Relaxed structures: Fr2WF6

One point defect at a time was put into Fr2WF6: Fr vacancy; Fr interstitial. The perfect cell has 36 atoms. Its lattice was held, and the atoms relaxed.

Fr2WF6 (Fm-3m), relaxed in r2SCAN (VASP):
{"group": "Fm-3m", "cell": {"a": 9.27}, "sites": [["F", "24e", 0, 0, 0.2135], ["Fr", "8c", 0.25, 0.25, 0.25], ["W", "4a", 0, 0, 0]]}

Fr2WF6 (Fm-3m), relaxed in PBEsol (VASP):
{"group": "Fm-3m", "cell": {"a": 9.201}, "sites": [["F", "24e", 0, 0, 0.2148], ["Fr", "8c", 0.25, 0.25, 0.25], ["W", "4a", 0, 0, 0]]}

A neutral Fr vacancy in Fr2WF6 (Fm-3m), 36-atom cell, relaxed in r2SCAN (VASP):
{"group": "P-43m", "cell": {"a": 9.27}, "sites": [["F", "12i", 0.0411, 0.2576, 0.7424], ["F", "12i", 0.2522, 0.2522, 0.5361], ["Fr", "1b", 0.5, 0.5, 0.5], ["Fr", "3c", 0, 0.5, 0.5], ["Fr", "3d", 0, 0, 0.5], ["W", "4e", 0.2513, 0.2513, 0.7487]]}

A neutral Fr vacancy in Fr2WF6 (Fm-3m), 36-atom cell, relaxed in PBEsol (VASP):
{"group": "P-43m", "cell": {"a": 9.201}, "sites": [["F", "12i", 0.0393, 0.257, 0.743], ["F", "12i", 0.2519, 0.2519, 0.5352], ["Fr", "1b", 0.5, 0.5, 0.5], ["Fr", "3c", 0, 0.5, 0.5], ["Fr", "3d", 0, 0, 0.5], ["W", "4e", 0.2508, 0.2508, 0.7492]]}

A neutral Fr interstitial in Fr2WF6 (Fm-3m), 36-atom cell, relaxed in r2SCAN (VASP):
{"group": "Pm-3m", "cell": {"a": 9.27}, "sites": [["F", "6e", 0, 0, 0.2166], ["F", "6f", 0.2133, 0.5, 0.5], ["F", "12h", 0, 0.2857, 0.5], ["Fr", "1b", 0.5, 0.5, 0.5], ["Fr", "8g", 0.2416, 0.2416, 0.2416], ["W", "1a", 0, 0, 0], ["W", "3c", 0, 0.5, 0.5]]}

A neutral Fr interstitial in Fr2WF6 (Fm-3m), 36-atom cell, relaxed in PBEsol (VASP):
{"group": "Pm-3m", "cell": {"a": 9.201}, "sites": [["F", "6e", 0, 0, 0.2177], ["F", "6f", 0.2137, 0.5, 0.5], ["F", "12h", 0, 0.2841, 0.5], ["Fr", "1b", 0.5, 0.5, 0.5], ["Fr", "8g", 0.2405, 0.2405, 0.2405], ["W", "1a", 0, 0, 0], ["W", "3c", 0, 0.5, 0.5]]}
